Relaxed structures from a DFT study of the gas-phase reaction Hf(MeCp)2(CH3)2 + cyclo[OSiH2OSiH2OSiH2] → Hf(OSiH2OSiH2OSiH2CH3)(MeCp)2(CH3); second reactant: a molecular model of a siloxane ring of three Si, surface modeled: silica

They can include metastable forms and fragments. Learned potentials proposed many of the starting structures.

A free molecule (14 C, 26 H, 1 Hf, 3 O and 3 Si atoms, singlet), relaxed in ωB97X-D3(BJ):
47
pbc="F F F"
Hf -1.212 0.636 0.37
C -3.049 0.779 1.681
H -3.809 0.038 1.383
H -2.782 0.565 2.732
H -3.538 1.769 1.67
C -1.056 -2.002 -2.035
H -1.095 -2.267 -3.103
H -1.659 -2.736 -1.482
H -0.014 -2.093 -1.701
C -1.582 -0.612 -1.826
C -0.895 0.602 -2.101
H 0.114 0.677 -2.507
C -1.78 1.688 -1.833
H -1.555 2.746 -1.968
C -2.986 1.152 -1.342
H -3.857 1.718 -1.013
C -2.858 -0.266 -1.328
H -3.613 -0.973 -0.985
C 0.652 0.402 3.347
H -0.291 0.03 3.774
H 1.245 -0.468 3.032
H 1.207 0.917 4.147
C 0.403 1.328 2.191
C -0.588 2.339 2.124
H -1.309 2.572 2.906
C -0.488 2.989 0.867
H -1.119 3.807 0.518
C 0.574 2.385 0.152
H 0.909 2.657 -0.849
C 1.115 1.355 0.961
H 1.924 0.68 0.682
C 3.534 0.785 -2.146
H 4.282 0.923 -1.35
H 3.984 1.104 -3.1
H 2.682 1.448 -1.932
Si 2.985 -0.989 -2.244
H 4.139 -1.88 -2.546
H 1.962 -1.151 -3.31
O 2.315 -1.436 -0.814
Si 2.473 -2.472 0.44
H 2.93 -1.688 1.615
H 3.463 -3.516 0.085
O 1.059 -3.196 0.773
Si -0.392 -2.702 1.385
H -0.321 -2.819 2.865
H -1.413 -3.64 0.858
O -0.689 -1.185 0.953
